Relaxed structures: Fm-3m LaSb(100) on Im-3m Nb(100)

1 cell of LaSb(100) on 2 of Nb(100), with [01-1] along [01-1]; the film is strained by +0.8% and +0.8% in the plane and +0.1% along its normal. The learned potential PET-MAD placed the film on the substrate, for up to three pairs of terminations. DFT then relaxed up to 6 Å on each side of the interface, with the rest of the substrate held and the rest of the film rigid, and the same atoms of each slab alone.

The interface (4 La, 14 Nb and 4 Sb atoms), relaxed in r2SCAN+rVV10:
22
Lattice="3.2942 3.2942 0 -3.2942 3.2942 0 0 0 35.84" pbc="T T F"
Nb -0.003 3.288 7.061
Nb -0.003 6.582 7.061
Nb -1.649 4.939 8.527
Nb 1.646 4.939 8.527
Nb 0.001 0.001 10.187
Nb 0 3.295 10.187
Nb -1.647 1.647 11.851
Nb 1.647 1.647 11.851
Nb -3.289 3.297 13.496
Nb 0.004 3.294 13.495
Nb -1.633 1.653 15.064
Nb -1.63 4.948 15.19
Nb -3.256 3.317 16.68
Nb 0.032 3.301 16.68
Sb -1.619 1.659 18.587
La -1.616 4.955 19.133
La -1.62 1.656 22.321
Sb -1.621 4.95 22.347
Sb -1.627 1.653 25.55
La -1.617 4.949 25.585
La -1.621 1.657 28.703
Sb -1.621 4.95 28.862

The strained slab of Fm-3m LaSb(100) alone (4 La and 4 Sb atoms), relaxed in r2SCAN+rVV10:
8
Lattice="3.2942 3.2942 0 -3.2942 3.2942 0 0 0 23.04" pbc="T T F"
Sb -1.626 1.65 6.589
La -1.626 4.944 6.724
La -1.626 1.647 9.862
Sb -1.627 4.941 9.905
Sb -1.633 1.639 13.128
La -1.624 4.935 13.163
La -1.628 1.643 16.281
Sb -1.628 4.936 16.441
